Relaxed structures: Fm-3m LaP(100) on P42/mnm TiO2(100)

3 cells of LaP(100) on 4 of TiO2(100), with [001] along [001]; the film is strained by +1.1% and −2.2% in the plane and +0.5% along its normal. The learned potential PET-MAD placed the film on the substrate, for up to three pairs of terminations. DFT then relaxed up to 6 Å on each side of the interface, with the rest of the substrate held and the rest of the film rigid, and the same atoms of each slab alone.

The interface (24 La, 64 O, 24 P and 32 Ti atoms), relaxed in r2SCAN+rVV10:
144
Lattice="-5.9148 0 0 -2.9574 -9.175 0 0 0 56" pbc="T T F"
O -5.917 -7.46 7.191
O -2.959 -7.46 7.191
O -5.917 -2.873 7.191
O -2.959 -2.873 7.191
Ti -7.397 -6.964 8.166
Ti -4.44 -6.964 8.166
Ti -4.44 -2.377 8.166
Ti -1.482 -2.377 8.166
O -5.912 -5.762 8.948
O -2.955 -5.762 8.948
O -5.912 -1.175 8.948
O -2.955 -1.175 8.948
O -7.393 -8.17 9.534
O -4.435 -8.17 9.534
O -4.435 -3.583 9.534
O -1.478 -3.583 9.534
Ti -5.925 -4.62 10.408
Ti -2.967 -4.62 10.408
Ti -5.925 -0.033 10.408
Ti -2.967 -0.033 10.408
O -7.394 -5.435 11.303
O -4.437 -5.435 11.303
O -4.437 -0.848 11.303
O -1.479 -0.848 11.303
O -5.914 -7.725 11.817
O -2.957 -7.725 11.817
O -5.914 -3.138 11.817
O -2.957 -3.138 11.817
Ti -7.393 -6.881 12.721
Ti -4.436 -6.881 12.721
Ti -4.436 -2.294 12.721
Ti -1.479 -2.294 12.721
O -5.915 -5.983 13.619
O -2.957 -5.983 13.619
O -5.915 -1.396 13.619
O -2.957 -1.396 13.619
O -7.393 -8.277 14.117
O -4.436 -8.277 14.117
O -4.436 -3.689 14.117
O -1.479 -3.689 14.117
Ti -5.915 -4.588 15.015
Ti -2.957 -4.588 15.015
Ti -2.957 0 15.015
Ti 0 0 15.015
O -7.394 -5.485 15.913
O -4.436 -5.485 15.913
O -4.436 -0.898 15.913
O -1.479 -0.898 15.913
O -5.915 -7.779 16.411
O -2.957 -7.779 16.411
O -5.915 -3.192 16.411
O -2.957 -3.192 16.411
Ti -7.393 -6.881 17.309
Ti -4.436 -6.881 17.309
Ti -4.436 -2.294 17.309
Ti -1.479 -2.294 17.309
O -5.915 -5.983 18.207
O -2.957 -5.983 18.207
O -5.915 -1.396 18.207
O -2.957 -1.396 18.207
O -7.393 -8.277 18.705
O -4.436 -8.277 18.705
O -4.436 -3.689 18.705
O -1.479 -3.689 18.705
Ti -5.915 -4.588 19.602
Ti -2.957 -4.588 19.602
Ti -2.957 0 19.602
Ti 0 0 19.602
O -7.394 -5.459 20.489
O -4.436 -5.446 20.519
O -4.436 -0.862 20.525
O -1.478 -0.87 20.563
O -5.885 -7.744 20.995
O -2.987 -7.743 20.994
O -5.946 -3.164 21.068
O -2.926 -3.164 21.067
Ti -4.435 -6.859 21.848
Ti -7.393 -6.919 21.857
Ti -1.478 -2.283 21.918
Ti -4.435 -2.332 21.956
O -5.897 -5.896 22.761
O -2.975 -5.896 22.762
O -5.89 -1.307 22.893
O -2.983 -1.307 22.893
O -7.394 -8.169 23.191
O -4.436 -3.572 23.325
O -4.436 -8.072 23.452
O -1.479 -3.519 23.512
Ti -5.953 -4.709 24.143
Ti -2.917 -4.71 24.146
Ti -5.888 -9.169 24.161
Ti -2.986 -9.17 24.161
O -7.392 -5.542 24.965
O -4.436 -5.056 25.25
O -1.479 -0.704 25.161
O -4.437 -0.007 25.332
La -7.396 -7.7 27.562
La -1.482 -1.553 27.606
P -4.439 -7.678 27.718
La -4.441 -4.647 27.719
P -1.485 -4.528 27.785
P -4.438 -1.669 27.831
P -7.397 -7.691 30.657
La -4.439 -7.7 30.677
La -7.397 -4.63 30.715
La -4.439 -1.565 30.716
P -1.482 -1.559 30.72
P -4.44 -4.649 30.758
La -7.397 -7.691 33.736
P -4.439 -7.691 33.736
P -7.397 -4.633 33.736
La -4.439 -4.633 33.736
P -4.439 -1.574 33.736
La -1.482 -1.574 33.736
P -7.397 -7.691 36.776
La -4.439 -7.691 36.776
La -7.397 -4.633 36.776
P -4.439 -4.633 36.776
La -4.439 -1.574 36.776
P -1.482 -1.574 36.776
La -7.397 -7.691 39.817
P -4.439 -7.691 39.817
P -7.397 -4.633 39.817
La -4.439 -4.633 39.817
P -4.439 -1.574 39.817
La -1.482 -1.574 39.817
P -7.397 -7.691 42.857
La -4.439 -7.691 42.857
La -7.397 -4.633 42.857
P -4.439 -4.633 42.857
La -4.439 -1.574 42.857
P -1.482 -1.574 42.857
La -7.394 -7.683 45.843
La -4.437 -4.625 45.843
La -1.48 -1.566 45.843
P -4.441 -7.687 45.874
P -7.398 -4.628 45.874
P -4.441 -1.57 45.874
P -7.393 -7.681 48.845
La -4.435 -7.681 48.793
La -7.393 -4.622 48.793
P -4.435 -4.623 48.845
La -4.435 -1.564 48.793
P -1.478 -1.564 48.845

The strained slab of Fm-3m LaP(100) alone (24 La and 24 P atoms), relaxed in r2SCAN+rVV10:
48
Lattice="-5.9148 0 0 -2.9574 -9.175 0 0 0 34.56" pbc="T T F"
La -7.396 -7.705 6.737
P -4.439 -7.704 6.715
P -7.396 -4.646 6.715
La -4.439 -4.646 6.737
P -4.439 -1.588 6.715
La -1.481 -1.588 6.737
P -7.396 -7.706 9.691
La -4.439 -7.707 9.691
La -7.396 -4.649 9.691
P -4.439 -4.648 9.691
La -4.439 -1.59 9.691
P -1.481 -1.59 9.691
La -7.397 -7.71 12.722
P -4.44 -7.71 12.722
P -7.397 -4.652 12.722
La -4.44 -4.652 12.722
P -4.44 -1.594 12.722
La -1.483 -1.594 12.722
P -7.397 -7.71 15.763
La -4.44 -7.71 15.763
La -7.397 -4.652 15.763
P -4.44 -4.652 15.763
La -4.44 -1.594 15.763
P -1.483 -1.594 15.763
La -7.397 -7.71 18.803
P -4.44 -7.71 18.803
P -7.397 -4.652 18.803
La -4.44 -4.652 18.803
P -4.44 -1.594 18.803
La -1.483 -1.594 18.803
P -7.397 -7.71 21.843
La -4.44 -7.71 21.843
La -7.397 -4.652 21.843
P -4.44 -4.652 21.843
La -4.44 -1.594 21.843
P -1.483 -1.594 21.843
La -7.395 -7.702 24.829
La -4.438 -4.644 24.829
La -1.48 -1.586 24.829
P -4.441 -7.706 24.86
P -7.399 -4.648 24.86
P -4.441 -1.59 24.86
P -7.393 -7.7 27.831
La -4.436 -7.7 27.779
La -7.393 -4.642 27.779
P -4.436 -4.642 27.831
La -4.436 -1.583 27.779
P -1.479 -1.584 27.831
